Relaxed crystal structures

NdRuSi (P4/nmm), relaxed in PBE:
{"group": "P4/nmm", "origin": 2, "cell": {"a": 4.223, "c": 6.98}, "sites": [["Nd", "2c", 0.25, 0.25, 0.679], ["Ru", "2a", 0.75, 0.25, 0], ["Si", "2c", 0.25, 0.25, 0.173]]}

NdRu2Ga2B (P4/mmm), relaxed in PBE:
{"group": "P4/mmm", "cell": {"a": 4.198, "c": 5.572}, "sites": [["Nd", "1a", 0, 0, 0], ["Ru", "2e", 0, 0.5, 0.5], ["Ga", "2h", 0.5, 0.5, 0.2314], ["B", "1b", 0, 0, 0.5]]}

NdRu2BeGa2 (P4/mmm), relaxed in PBE:
{"group": "P4/mmm", "cell": {"a": 4.312, "c": 5.496}, "sites": [["Nd", "1a", 0, 0, 0], ["Ru", "2e", 0, 0.5, 0.5], ["Ga", "2h", 0.5, 0.5, 0.2418], ["Be", "1b", 0, 0, 0.5]]}

NdRu2BeGaGe (P4mm), relaxed in PBE:
{"group": "P4mm", "cell": {"a": 4.27, "c": 5.591}, "sites": [["Nd", "1a", 0, 0, 0], ["Ru", "2c", 0.5, 0, 0.561], ["Ga", "1b", 0.5, 0.5, 0.2895], ["Ge", "1b", 0.5, 0.5, 0.8074], ["Be", "1a", 0, 0, 0.4893]]}

NdRu2Zn2B (P4/mmm), relaxed in PBE:
{"group": "P4/mmm", "cell": {"a": 4.206, "c": 5.502}, "sites": [["Nd", "1a", 0, 0, 0], ["Ru", "2e", 0, 0.5, 0.5], ["Zn", "2h", 0.5, 0.5, 0.2298], ["B", "1b", 0, 0, 0.5]]}

Nd2Mg2Ru (I4/mmm), relaxed in PBE:
{"group": "I4/mmm", "cell": {"a": 3.52, "c": 20.69}, "sites": [["Ru", "2a", 0, 0, 0], ["Nd", "4e", 0, 0, 0.4168], ["Mg", "4e", 0, 0, 0.2066]]}

NdRuSi3 (I4mm), relaxed in PBE:
{"group": "I4mm", "cell": {"a": 4.23, "c": 9.957}, "sites": [["Nd", "2a", 0, 0, 0], ["Ru", "2a", 0, 0, 0.6566], ["Si", "2a", 0, 0, 0.4205], ["Si", "4b", 0, 0.5, 0.2622]]}

Nd2Ru2Al2B (I4/mmm), relaxed in PBE:
{"group": "I4/mmm", "cell": {"a": 4.2, "c": 15.654}, "sites": [["Nd", "4e", 0, 0, 0.1704], ["Ru", "4c", 0, 0.5, 0], ["Al", "4e", 0, 0, 0.4041], ["B", "2a", 0, 0, 0]]}

NdRuB2 (Pnma), relaxed in PBE:
{"group": "Pnma", "cell": {"a": 6.038, "b": 5.44, "c": 6.502}, "sites": [["Nd", "4c", 0.0077, 0.25, 0.6574], ["Ru", "4c", 0.1858, 0.25, 0.1842], ["B", "8d", 0.3794, 0.0873, 0.4567]]}
